Relaxed structures from a DFT study of Ar on Co's site at the basal ⟨a⟩ edge dislocation in Co (P63/mmc)

They can include metastable forms and reference structures, such as a clean host or a free molecule. Learned potentials proposed many of the starting structures, and made any amorphous part.

The defect in the dipole's cell (ArCo743, net moment 1232.7 μB), relaxed in RPBE with the first 500 atoms held:
744
Lattice="39.1538 0 0 0.0682 24.4975 2.1788 0 0 8.7151" pbc="T T T"
Co 9.427 5.296 0.511
Co 12.111 5.293 0.528
Co 4.012 5.225 0.642
Co 6.728 5.303 0.561
Co 14.832 5.261 0.603
Co 38.115 0.956 0.746
Co 1.569 1.085 0.725
Co 4.181 1.202 0.7
Co 14.694 1.227 0.691
Co 6.795 1.272 0.68
Co 9.428 1.291 0.673
Co 12.07 1.279 0.676
Co 27.77 4.785 0.712
Co 30.311 4.782 0.713
Co 32.853 4.818 0.712
Co 22.678 4.904 0.705
Co 35.397 4.888 0.71
Co 20.113 5.01 0.694
Co 37.952 4.985 0.704
Co 1.378 5.101 0.686
Co 17.511 5.135 0.667
Co 35.516 0.841 0.763
Co 5.88 9.446 0.857
Co 10.704 9.447 0.927
Co 8.297 9.457 0.914
Co 13.114 9.45 0.887
Co 8.098 3.301 1.234
Co 10.758 3.294 1.22
Co 2.815 3.167 1.345
Co 16.056 3.208 1.316
Co 5.452 3.277 1.287
Co 13.414 3.287 1.257
Co 31.605 2.765 1.446
Co 34.178 2.823 1.438
Co 36.756 2.914 1.421
Co 0.197 3.033 1.391
Co 18.688 3.068 1.37
Co 26.546 6.84 1.409
Co 29.05 6.818 1.407
Co 31.555 6.834 1.409
Co 24.046 6.899 1.417
Co 34.058 6.886 1.416
Co 21.556 6.989 1.432
Co 36.555 6.968 1.428
Co 39.034 7.077 1.449
Co 31.516 10.929 1.363
Co 33.972 10.98 1.388
Co 36.426 11.074 1.426
Co 36.335 15.195 1.408
Co 19.091 7.109 1.463
Co 2.326 7.209 1.496
Co 16.668 7.256 1.538
Co 19.27 11.233 1.478
Co 38.873 11.199 1.466
Co 2.159 11.333 1.507
Co 16.831 11.371 1.524
Co 38.774 15.333 1.453
Co 2.073 15.455 1.482
Co 4.541 15.55 1.504
Co 7.018 15.61 1.521
Co 9.498 15.634 1.53
Co 11.977 15.621 1.527
Co 14.454 15.571 1.511
Co 4.726 7.351 1.606
Co 4.603 11.448 1.552
Co 7.053 11.51 1.598
Co 9.497 11.519 1.625
Co 11.937 11.513 1.614
Co 14.385 11.471 1.573
Co 7.105 7.394 1.748
Co 14.284 7.38 1.679
Co 9.499 7.357 1.81
Co 11.901 7.366 1.789
Co 8.084 5.301 2.708
Co 10.768 5.293 2.689
Co 13.466 5.29 2.739
Co 2.685 5.163 2.847
Co 16.184 5.202 2.819
Co 5.364 5.279 2.782
Co 24.104 8.946 2.848
Co 26.58 8.887 2.831
Co 29.059 8.865 2.824
Co 31.539 8.88 2.83
Co 34.017 8.931 2.846
Co 33.962 13.03 2.791
Co 36.408 13.135 2.837
Co 36.248 17.255 2.838
Co 36.815 0.895 2.934
Co 0.264 1.021 2.915
Co 2.875 1.147 2.892
Co 5.487 1.244 2.867
Co 16.001 1.18 2.883
Co 8.109 1.286 2.854
Co 10.75 1.288 2.852
Co 13.384 1.26 2.861
Co 29.041 4.779 2.891
Co 31.582 4.795 2.891
Co 34.124 4.849 2.89
Co 36.673 4.933 2.886
Co 0.084 5.042 2.875
Co 21.398 4.954 2.88
Co 18.818 5.07 2.862
Co 21.639 9.041 2.872
Co 36.488 9.019 2.867
Co 38.945 9.135 2.894
Co 19.189 9.169 2.905
Co 2.234 9.27 2.934
Co 38.848 13.268 2.879
Co 2.138 13.397 2.919
Co 16.854 13.429 2.932
Co 38.682 17.392 2.898
Co 2 17.507 2.923
Co 4.494 17.596 2.936
Co 14.507 17.618 2.94
Co 6.996 17.656 2.944
Co 9.501 17.681 2.947
Co 12.005 17.668 2.946
Co 1.774 21.559 2.94
Co 4.356 21.657 2.92
Co 6.929 21.723 2.91
Co 12.077 21.736 2.91
Co 14.652 21.68 2.919
Co 9.502 21.751 2.907
Co 34.22 0.796 2.95
Co 16.754 9.315 2.956
Co 4.665 9.403 2.997
Co 14.325 9.43 3.032
Co 4.591 13.5 2.958
Co 14.402 13.522 2.971
Co 7.047 13.562 2.987
Co 9.499 13.581 2.998
Co 11.949 13.57 2.994
Co 35.703 21.3 3.024
Co 38.328 21.434 2.974
Co 9.501 9.449 3.107
Co 7.091 9.462 3.068
Co 11.908 9.45 3.091
Co 6.774 3.299 3.437
Co 9.428 3.297 3.399
Co 12.088 3.293 3.412
Co 1.503 3.099 3.549
Co 17.375 3.14 3.523
Co 4.133 3.23 3.496
Co 14.736 3.26 3.465
Co 32.892 2.789 3.622
Co 35.466 2.864 3.609
Co 38.051 2.971 3.586
Co 27.798 6.824 3.586
Co 30.302 6.821 3.586
Co 22.799 6.94 3.602
Co 25.295 6.865 3.591
Co 32.807 6.855 3.591
Co 35.308 6.923 3.6
Co 20.319 7.046 3.622
Co 37.798 7.02 3.615
Co 1.109 7.141 3.646
Co 32.744 10.949 3.552
Co 35.2 11.022 3.585
Co 37.65 11.134 3.625
Co 35.12 15.127 3.555
Co 37.553 15.265 3.612
Co 0.845 15.397 3.647
Co 3.142 19.59 3.646
Co 5.689 19.667 3.643
Co 8.231 19.712 3.642
Co 10.772 19.718 3.642
Co 13.314 19.685 3.644
Co 36.955 23.383 3.635
Co 0.411 23.512 3.613
Co 3.012 23.633 3.595
Co 5.606 23.722 3.579
Co 13.402 23.739 3.573
Co 15.998 23.662 3.589
Co 8.2 23.768 3.565
Co 10.802 23.773 3.561
Co 17.873 7.18 3.671
Co 3.531 7.281 3.721
Co 0.939 11.266 3.665
Co 18.051 11.304 3.68
Co 3.38 11.396 3.708
Co 15.61 11.429 3.727
Co 3.305 15.506 3.672
Co 15.69 15.533 3.68
Co 5.779 15.585 3.692
Co 8.258 15.627 3.706
Co 10.738 15.632 3.709
Co 13.216 15.601 3.699
Co 37.147 19.369 3.677
Co 0.583 19.487 3.654
Co 15.473 7.331 3.782
Co 5.828 11.487 3.755
Co 8.277 11.519 3.794
Co 10.717 11.517 3.803
Co 13.16 11.499 3.775
Co 5.916 7.396 3.861
Co 13.095 7.382 3.925
Co 8.299 7.373 3.97
Co 10.701 7.354 3.988
Co 6.728 5.302 4.919
Co 9.427 5.296 4.868
Co 12.111 5.294 4.886
Co 14.694 1.227 5.049
Co 6.795 1.272 5.037
Co 9.428 1.291 5.031
Co 12.07 1.279 5.034
Co 1.378 5.101 5.043
Co 17.511 5.135 5.024
Co 4.011 5.226 4.999
Co 14.831 5.261 4.96
Co 25.342 8.911 5.017
Co 27.82 8.871 5.004
Co 30.299 8.868 5.004
Co 32.779 8.901 5.016
Co 22.87 8.989 5.038
Co 35.254 8.971 5.035
Co 35.186 13.076 4.993
Co 37.628 13.2 5.037
Co 35.048 17.182 4.961
Co 35.516 0.841 5.121
Co 38.115 0.956 5.104
Co 1.569 1.085 5.083
Co 4.181 1.202 5.058
Co 27.77 4.785 5.07
Co 30.311 4.782 5.07
Co 32.853 4.818 5.07
Co 22.678 4.904 5.063
Co 35.397 4.888 5.068
Co 20.113 5.01 5.052
Co 37.952 4.985 5.061
Co 20.412 9.102 5.065
Co 37.719 9.074 5.058
Co 1.014 9.201 5.09
Co 17.97 9.241 5.106
Co 3.45 9.34 5.14
Co 0.915 13.334 5.078
Co 3.363 13.453 5.117
Co 15.628 13.481 5.131
Co 37.459 17.326 5.054
Co 0.76 17.452 5.092
Co 3.245 17.555 5.109
Co 5.744 17.63 5.119
Co 13.257 17.647 5.123
Co 8.248 17.673 5.125
Co 10.753 17.679 5.126
Co 0.477 21.499 5.134
Co 3.067 21.612 5.108
Co 5.642 21.695 5.093
Co 8.215 21.742 5.087
Co 10.789 21.749 5.087
Co 13.364 21.713 5.092
Co 5.88 9.446 5.214
Co 15.539 9.382 5.171
Co 13.114 9.45 5.245
Co 5.819 13.536 5.153
Co 8.274 13.576 5.174
Co 10.724 13.579 5.176
Co 13.175 13.552 5.164
Co 37.018 21.367 5.176
Co 10.704 9.447 5.285
Co 8.297 9.457 5.272
Co 5.452 3.278 5.645
Co 8.099 3.301 5.591
Co 10.759 3.294 5.577
Co 13.414 3.287 5.615
Co 0.197 3.033 5.748
Co 18.688 3.068 5.727
Co 2.815 3.167 5.703
Co 16.056 3.208 5.674
Co 31.516 10.929 5.72
Co 33.972 10.98 5.746
Co 6.902 23.75 5.75
Co 9.5 23.775 5.739
Co 12.103 23.761 5.744
Co 31.605 2.765 5.803
Co 34.178 2.823 5.795
Co 36.756 2.914 5.778
Co 26.546 6.84 5.767
Co 29.05 6.818 5.765
Co 31.555 6.834 5.767
Co 24.046 6.899 5.774
Co 34.058 6.886 5.774
Co 21.556 6.989 5.789
Co 36.555 6.968 5.786
Co 19.091 7.109 5.82
Co 39.034 7.077 5.806
Co 36.426 11.074 5.784
Co 19.27 11.233 5.835
Co 38.873 11.199 5.823
Co 36.335 15.195 5.766
Co 38.774 15.333 5.81
Co 2.073 15.455 5.839
Co 38.447 19.429 5.842
Co 1.865 19.542 5.828
Co 4.416 19.633 5.823
Co 6.96 19.694 5.821
Co 9.501 19.72 5.82
Co 12.043 19.706 5.822
Co 14.587 19.655 5.824
Co 35.649 23.324 5.827
Co 38.261 23.447 5.803
Co 1.712 23.575 5.783
Co 4.309 23.683 5.766
Co 14.7 23.706 5.76
Co 2.326 7.209 5.854
Co 16.668 7.256 5.895
Co 2.159 11.333 5.865
Co 4.603 11.448 5.91
Co 16.831 11.371 5.882
Co 14.385 11.471 5.93
Co 4.541 15.55 5.861
Co 7.018 15.61 5.879
Co 9.498 15.634 5.888
Co 11.977 15.621 5.884
Co 14.454 15.571 5.869
Co 35.831 19.305 5.878
Co 4.726 7.352 5.964
Co 14.284 7.38 6.036
Co 7.053 11.51 5.956
Co 9.497 11.519 5.982
Co 11.937 11.513 5.972
Co 7.105 7.393 6.106
Co 11.901 7.366 6.147
Co 9.498 7.357 6.167
Co 10.768 5.293 7.047
Co 5.364 5.28 7.14
Co 8.084 5.301 7.065
Co 13.467 5.29 7.097
Co 33.962 13.03 7.148
Co 2.875 1.147 7.249
Co 5.487 1.244 7.225
Co 16.001 1.18 7.24
Co 8.109 1.286 7.211
Co 10.75 1.288 7.21
Co 13.385 1.26 7.218
Co 29.041 4.779 7.249
Co 31.582 4.795 7.249
Co 34.124 4.849 7.248
Co 36.673 4.933 7.244
Co 0.084 5.042 7.233
Co 21.398 4.954 7.237
Co 18.818 5.07 7.22
Co 2.685 5.163 7.205
Co 16.184 5.202 7.176
Co 24.104 8.946 7.205
Co 26.58 8.887 7.188
Co 29.059 8.865 7.181
Co 31.539 8.88 7.188
Co 34.017 8.931 7.204
Co 21.639 9.041 7.229
Co 36.488 9.019 7.225
Co 36.408 13.135 7.194
Co 38.848 13.268 7.237
Co 36.248 17.255 7.195
Co 34.22 0.796 7.308
Co 36.815 0.895 7.292
Co 0.264 1.021 7.273
Co 38.945 9.135 7.252
Co 19.189 9.169 7.262
Co 2.234 9.27 7.291
Co 16.754 9.314 7.314
Co 2.138 13.397 7.276
Co 16.854 13.429 7.289
Co 4.591 13.5 7.315
Co 14.402 13.522 7.328
Co 7.047 13.562 7.345
Co 38.682 17.392 7.256
Co 2 17.507 7.28
Co 4.494 17.596 7.293
Co 14.507 17.618 7.297
Co 6.996 17.656 7.302
Co 9.501 17.681 7.305
Co 12.005 17.668 7.304
Co 38.328 21.434 7.332
Co 1.774 21.558 7.298
Co 4.356 21.658 7.278
Co 6.929 21.723 7.268
Co 12.077 21.736 7.267
Co 14.652 21.68 7.276
Co 9.502 21.751 7.265
Co 4.665 9.403 7.354
Co 14.325 9.43 7.389
Co 7.091 9.461 7.426
Co 11.908 9.45 7.449
Co 9.499 13.581 7.356
Co 11.949 13.57 7.351
Co 35.703 21.3 7.382
Co 9.501 9.449 7.464
Co 6.773 3.299 7.794
Co 9.428 3.296 7.756
Co 12.088 3.293 7.769
Co 14.736 3.26 7.823
Co 38.051 2.971 7.944
Co 1.503 3.099 7.906
Co 17.375 3.14 7.881
Co 4.133 3.23 7.853
Co 27.798 6.824 7.944
Co 30.302 6.821 7.944
Co 25.295 6.865 7.948
Co 32.807 6.855 7.948
Co 32.744 10.949 7.909
Co 35.2 11.022 7.943
Co 35.12 15.127 7.912
Co 5.605 23.722 7.937
Co 13.402 23.739 7.93
Co 15.998 23.662 7.947
Co 8.2 23.768 7.922
Co 10.802 23.773 7.919
Co 32.892 2.789 7.979
Co 35.466 2.864 7.967
Co 22.799 6.94 7.959
Co 35.308 6.923 7.958
Co 20.319 7.046 7.98
Co 37.798 7.02 7.973
Co 1.109 7.141 8.003
Co 17.873 7.18 8.028
Co 37.65 11.134 7.982
Co 0.939 11.266 8.022
Co 18.051 11.304 8.037
Co 37.553 15.265 7.969
Co 0.845 15.397 8.005
Co 3.305 15.506 8.03
Co 15.69 15.532 8.037
Co 5.779 15.585 8.049
Co 37.147 19.368 8.035
Co 0.583 19.487 8.012
Co 3.142 19.59 8.003
Co 5.689 19.667 8
Co 8.231 19.712 7.999
Co 10.772 19.718 8
Co 13.314 19.685 8.001
Co 36.955 23.383 7.993
Co 0.411 23.512 7.971
Co 3.012 23.633 7.953
Co 3.531 7.281 8.078
Co 15.473 7.33 8.139
Co 3.38 11.396 8.066
Co 15.61 11.429 8.085
Co 5.828 11.487 8.112
Co 13.16 11.5 8.132
Co 8.258 15.627 8.063
Co 10.738 15.632 8.067
Co 13.216 15.601 8.056
Co 5.916 7.397 8.218
Co 8.276 11.519 8.152
Co 10.717 11.517 8.16
Co 8.298 7.372 8.327
Co 10.701 7.354 8.346
Co 13.095 7.382 8.282
Co 35.186 13.076 9.35
Co 35.048 17.182 9.318
Co 25.342 8.911 9.374
Co 27.82 8.871 9.362
Co 30.299 8.868 9.361
Co 32.779 8.901 9.373
Co 22.87 8.989 9.395
Co 35.254 8.971 9.392
Co 20.412 9.102 9.423
Co 37.719 9.074 9.416
Co 1.014 9.201 9.448
Co 37.628 13.2 9.395
Co 0.915 13.334 9.435
Co 37.459 17.326 9.411
Co 0.76 17.452 9.449
Co 5.642 21.695 9.45
Co 8.215 21.742 9.444
Co 10.789 21.749 9.444
Co 13.364 21.713 9.449
Co 17.97 9.241 9.464
Co 3.45 9.34 9.498
Co 15.539 9.382 9.529
Co 3.363 13.453 9.475
Co 5.819 13.536 9.511
Co 15.628 13.481 9.489
Co 8.274 13.576 9.531
Co 10.724 13.579 9.534
Co 13.175 13.551 9.521
Co 3.245 17.555 9.466
Co 5.744 17.63 9.477
Co 13.257 17.647 9.48
Co 8.248 17.673 9.482
Co 10.753 17.679 9.484
Co 37.018 21.367 9.533
Co 0.477 21.499 9.492
Co 3.066 21.612 9.465
Co 1.712 23.575 10.14
Co 4.309 23.683 10.124
Co 6.902 23.75 10.108
Co 14.7 23.706 10.117
Co 9.5 23.776 10.097
Co 12.103 23.761 10.102
Co 35.831 19.305 10.236
Co 38.447 19.429 10.2
Co 1.865 19.542 10.185
Co 4.416 19.632 10.18
Co 6.96 19.694 10.178
Co 9.501 19.72 10.178
Co 12.043 19.706 10.179
Co 14.587 19.655 10.181
Co 35.649 23.324 10.184
Co 38.261 23.447 10.16
Co 19.919 0.994 0.738
Co 17.305 1.125 0.715
Co 25.227 4.827 0.707
Co 27.739 0.75 0.796
Co 30.34 0.737 0.792
Co 25.131 0.76 0.773
Co 32.93 0.767 0.778
Co 22.528 0.874 0.76
Co 24.235 15.039 1.338
Co 33.906 15.074 1.345
Co 23.885 2.832 1.43
Co 26.455 2.769 1.443
Co 29.035 2.756 1.446
Co 21.295 2.943 1.405
Co 26.615 10.93 1.367
Co 29.066 10.913 1.359
Co 24.159 10.989 1.393
Co 21.709 11.094 1.434
Co 21.809 15.216 1.415
Co 19.37 15.358 1.457
Co 16.92 15.481 1.487
Co 26.723 17.042 2.632
Co 29.103 17.119 2.578
Co 31.488 17.091 2.614
Co 29.072 12.968 2.734
Co 24.275 17.006 2.726
Co 33.858 17.12 2.725
Co 24.177 13.026 2.798
Co 26.628 12.972 2.756
Co 31.514 12.976 2.755
Co 21.732 13.149 2.838
Co 21.905 17.294 2.836
Co 23.834 0.808 2.947
Co 21.222 0.927 2.925
Co 18.612 1.06 2.905
Co 26.499 4.801 2.889
Co 23.954 4.861 2.885
Co 19.295 13.298 2.885
Co 19.46 17.418 2.892
Co 16.99 17.532 2.919
Co 19.802 21.475 2.946
Co 17.216 21.592 2.924
Co 26.43 0.745 2.969
Co 29.041 0.733 2.973
Co 31.637 0.745 2.963
Co 22.428 21.309 2.999
Co 27.812 21.201 3.121
Co 30.462 21.203 3.104
Co 33.09 21.212 3.064
Co 25.134 21.332 3.245
Co 27.842 10.917 3.541
Co 30.291 10.915 3.538
Co 25.46 15.027 3.5
Co 27.877 15.023 3.452
Co 30.283 15.026 3.452
Co 32.696 15.035 3.495
Co 25.17 2.8 3.617
Co 27.746 2.756 3.623
Co 30.322 2.757 3.625
Co 22.591 2.883 3.597
Co 19.995 3.004 3.567
Co 22.931 11.036 3.593
Co 25.387 10.955 3.558
Co 20.487 11.16 3.634
Co 23.016 15.128 3.568
Co 20.592 15.292 3.613
Co 18.385 19.518 3.644
Co 15.848 19.615 3.645
Co 23.804 23.291 3.643
Co 21.197 23.417 3.617
Co 18.589 23.552 3.601
Co 18.149 15.425 3.652
Co 34.516 19.246 3.729
Co 20.933 19.398 3.653
Co 26.503 23.239 3.667
Co 29.133 23.222 3.683
Co 31.752 23.225 3.682
Co 34.354 23.281 3.662
Co 23.494 19.218 3.82
Co 31.842 19.187 3.811
Co 29.223 19.186 3.878
Co 26.705 19.166 3.977
Co 25.487 17.144 4.793
Co 27.907 17.099 4.77
Co 30.3 17.107 4.766
Co 32.675 17.088 4.843
Co 27.849 12.97 4.923
Co 30.29 12.971 4.921
Co 25.402 12.997 4.957
Co 32.738 12.994 4.951
Co 22.957 13.091 5.002
Co 20.514 13.226 5.039
Co 23.096 17.161 4.99
Co 20.682 17.352 5.045
Co 30.342 0.736 5.145
Co 25.131 0.77 5.133
Co 32.932 0.768 5.134
Co 22.525 0.867 5.113
Co 19.915 0.995 5.092
Co 17.304 1.126 5.072
Co 25.227 4.827 5.066
Co 18.075 13.366 5.087
Co 18.227 17.479 5.085
Co 15.748 17.577 5.109
Co 21.099 21.404 5.137
Co 18.504 21.536 5.11
Co 15.93 21.641 5.098
Co 27.738 0.734 5.151
Co 34.399 21.248 5.22
Co 26.483 21.21 5.335
Co 29.143 21.21 5.286
Co 31.778 21.197 5.264
Co 23.742 21.251 5.259
Co 26.665 15.037 5.638
Co 29.079 15.033 5.63
Co 31.488 15.024 5.649
Co 26.615 10.931 5.725
Co 29.066 10.915 5.718
Co 24.249 15.09 5.706
Co 33.909 15.07 5.704
Co 23.883 2.832 5.788
Co 26.457 2.768 5.8
Co 29.035 2.753 5.802
Co 21.295 2.941 5.762
Co 24.159 10.99 5.75
Co 21.709 11.096 5.791
Co 21.805 15.205 5.772
Co 19.373 15.361 5.812
Co 16.921 15.481 5.845
Co 22.231 19.321 5.848
Co 19.66 19.459 5.821
Co 17.116 19.57 5.822
Co 25.146 23.238 5.83
Co 22.504 23.358 5.803
Co 19.891 23.485 5.785
Co 17.291 23.613 5.773
Co 25.049 19.235 5.934
Co 33.175 19.203 5.948
Co 27.808 23.228 5.851
Co 30.442 23.216 5.861
Co 33.052 23.245 5.852
Co 30.503 19.19 6.027
Co 27.872 19.187 6.057
Co 26.676 17.111 6.937
Co 29.086 17.13 6.939
Co 31.481 17.095 6.97
Co 26.631 12.985 7.113
Co 29.07 12.974 7.098
Co 31.512 12.976 7.113
Co 33.856 17.119 7.084
Co 24.313 17.172 7.09
Co 26.498 4.8 7.246
Co 23.954 4.86 7.243
Co 24.176 13.036 7.154
Co 21.732 13.153 7.199
Co 19.295 13.297 7.241
Co 21.888 17.267 7.19
Co 19.456 17.419 7.247
Co 26.431 0.736 7.322
Co 29.045 0.742 7.328
Co 23.831 0.801 7.303
Co 31.638 0.75 7.32
Co 21.22 0.934 7.283
Co 18.611 1.063 7.262
Co 16.989 17.531 7.276
Co 22.373 21.356 7.333
Co 19.789 21.478 7.299
Co 17.214 21.592 7.28
Co 33.092 21.213 7.421
Co 25.106 21.204 7.467
Co 27.855 21.227 7.459
Co 30.474 21.211 7.456
Co 25.458 15.039 7.836
Co 30.282 15.032 7.811
Co 27.873 15.055 7.81
Co 19.994 3.005 7.926
Co 27.84 10.919 7.897
Co 30.29 10.916 7.896
Co 22.934 11.037 7.947
Co 25.388 10.954 7.911
Co 32.695 15.037 7.853
Co 23.031 15.145 7.909
Co 23.454 19.267 7.949
Co 25.17 2.791 7.974
Co 27.745 2.755 7.979
Co 30.323 2.76 7.983
Co 22.592 2.881 7.954
Co 20.488 11.161 7.992
Co 20.594 15.285 7.973
Co 18.15 15.424 8.009
Co 20.917 19.394 8.003
Co 18.381 19.518 7.999
Co 15.847 19.615 8.002
Co 26.474 23.224 8.007
Co 29.131 23.227 8.041
Co 31.752 23.23 8.038
Co 23.818 23.292 7.981
Co 34.353 23.281 8.019
Co 21.188 23.428 7.975
Co 18.587 23.554 7.959
Co 26.592 19.226 8.076
Co 34.515 19.246 8.085
Co 29.195 19.21 8.212
Co 31.831 19.193 8.163
Co 30.274 17.113 9.118
Co 27.854 17.178 9.12
Co 25.482 16.984 9.192
Co 32.662 17.096 9.198
Co 25.405 12.989 9.309
Co 27.853 12.967 9.275
Co 30.291 12.974 9.279
Co 32.738 12.995 9.308
Co 22.946 13.082 9.349
Co 23.079 17.174 9.306
Co 20.512 13.226 9.399
Co 18.074 13.365 9.444
Co 20.668 17.343 9.405
Co 18.223 17.478 9.444
Co 15.746 17.576 9.466
Co 21.069 21.419 9.498
Co 23.604 21.353 9.491
Co 18.496 21.539 9.468
Co 15.929 21.642 9.455
Co 29.18 21.226 9.646
Co 31.786 21.204 9.622
Co 34.401 21.25 9.577
Co 26.625 21.311 9.587
Co 26.67 15.013 10.001
Co 29.07 15.046 9.976
Co 31.484 15.027 10.006
Co 19.883 23.493 10.147
Co 17.289 23.614 10.132
Co 22.129 19.312 10.176
Co 19.646 19.46 10.183
Co 17.111 19.57 10.18
Co 25.141 23.2 10.181
Co 27.831 23.242 10.225
Co 30.453 23.231 10.224
Co 33.055 23.249 10.21
Co 22.488 23.361 10.173
Co 33.185 19.205 10.302
Co 28.031 19.198 10.419
Co 30.527 19.191 10.375
Ar 25.069 19.405 10.373
